Relaxed structures: In0.875Al0.125P/MgS0.5625Te0.4375 on InP(110)

Each layer is strained to the substrate's lattice, and an alloy is one quasirandom cell.

A superlattice of the two layers (Al4In28Mg32P32S18Te14), relaxed in r2SCAN:
128
Lattice="8.3226 0 0 0 11.77 0 0 0 33.6283" pbc="T T T"
P 2.112 4.332 1.039
P 2.097 10.361 1.023
In 4.147 0.05 1.137
P 6.216 4.361 1.088
P 6.226 10.378 1.062
In 0.015 5.747 1.224
In 0.012 11.753 1.201
In 4.152 5.795 1.253
P 0 7.462 3.122
In 2.106 8.927 3.118
P 8.32 1.519 3.205
In 2.106 2.954 3.177
In 6.22 2.953 3.184
P 4.165 7.44 3.159
In 6.221 8.937 3.163
P 4.168 1.429 3.292
Al 4.174 0.005 5.232
In 8.305 0.003 5.246
P 2.078 4.523 5.204
P 6.246 4.489 5.21
In 4.18 5.975 5.238
In 8.305 5.996 5.213
P 2.182 10.432 5.194
P 6.137 10.351 5.321
P 4.159 1.442 7.149
In 2.1 2.975 7.223
In 6.223 2.963 7.237
P 8.217 7.54 7.247
In 2.097 8.899 7.235
Al 6.223 8.906 7.242
P 0.002 1.531 7.268
P 4.266 7.512 7.271
P 6.24 10.279 9.192
In 4.179 0.024 9.29
In 8.303 0.019 9.304
P 6.231 4.442 9.313
P 2.089 4.467 9.295
In 4.175 5.949 9.294
In 8.305 5.957 9.284
P 2.08 10.358 9.311
In 6.224 8.906 11.344
P 8.313 1.489 11.381
In 2.1 2.946 11.366
In 6.224 2.947 11.378
P 4.162 7.415 11.362
P 8.321 7.442 11.363
In 2.096 8.902 11.386
P 4.173 1.403 11.464
Al 4.173 0.031 13.448
P 2.082 4.504 13.401
P 6.243 4.467 13.418
In 4.176 5.961 13.442
In 8.311 5.967 13.435
P 2.181 10.453 13.429
In 8.3 0.024 13.472
P 6.134 10.359 13.467
In 2.097 2.901 15.348
Al 6.22 8.775 15.264
P 4.142 1.386 15.418
In 6.224 2.857 15.368
In 2.102 8.802 15.363
P 0.019 1.485 15.549
P 4.265 7.43 15.509
P 8.222 7.471 15.484
Mg 4.176 5.798 17.448
Mg 8.31 5.815 17.432
S 2.087 4.427 17.476
S 6.237 4.389 17.46
S 2.086 10.23 17.54
Te 6.245 10.194 17.487
Mg 0.185 0.01 17.559
Mg 3.985 0.022 17.55
Mg 6.233 2.761 19.302
S 0.066 1.565 19.443
Mg 2.088 8.623 19.404
S 4.099 1.536 19.495
Mg 2.094 2.973 19.493
S 0.071 7.172 19.507
S 4.097 7.188 19.481
Mg 6.243 8.392 19.582
Mg 0.019 0.23 21.477
Mg 0.191 5.761 21.505
Mg 3.977 5.812 21.478
S 2.111 4.263 21.603
Te 6.22 4.26 21.601
Te 2.134 10.303 21.606
Te 6.193 10.335 21.555
Mg 4.145 0.406 21.711
Mg 6.249 8.825 23.819
Te 0.06 1.51 23.912
S 4.089 1.558 23.933
Mg 2.229 3.178 23.863
Te 0.058 7.148 23.885
Te 4.103 7.156 23.881
Mg 6.081 2.974 24.044
Mg 2.073 8.992 24.017
Mg 3.971 0.139 26.006
S 2.11 4.306 26.088
S 6.215 4.307 26.089
S 2.124 10.284 26.074
Te 6.196 10.281 26.116
Mg 0.006 5.601 26.165
Mg 4.159 5.65 26.189
Mg 0.183 11.738 26.187
Mg 6.223 2.706 27.928
Mg 2.096 8.626 27.909
S 0.064 1.54 28.052
S 4.094 1.495 28.073
Mg 2.102 2.921 28.119
S 0.066 7.168 28.076
S 4.102 7.191 28.079
Mg 6.239 8.428 28.164
Mg 8.32 0.161 30.052
Mg 0.178 5.763 30.094
Mg 3.983 5.817 30.085
Te 2.126 10.266 30.131
S 2.11 4.268 30.199
Te 6.214 4.25 30.194
Te 6.192 10.271 30.232
Mg 4.155 0.334 30.279
Mg 2.258 3.13 32.443
Te 0.014 7.227 32.438
Te 0.034 1.515 32.456
S 4.115 1.492 32.515
Te 4.143 7.249 32.45
Mg 6.054 2.974 32.648
Mg 2.068 9.018 32.574
Mg 6.25 8.982 32.64
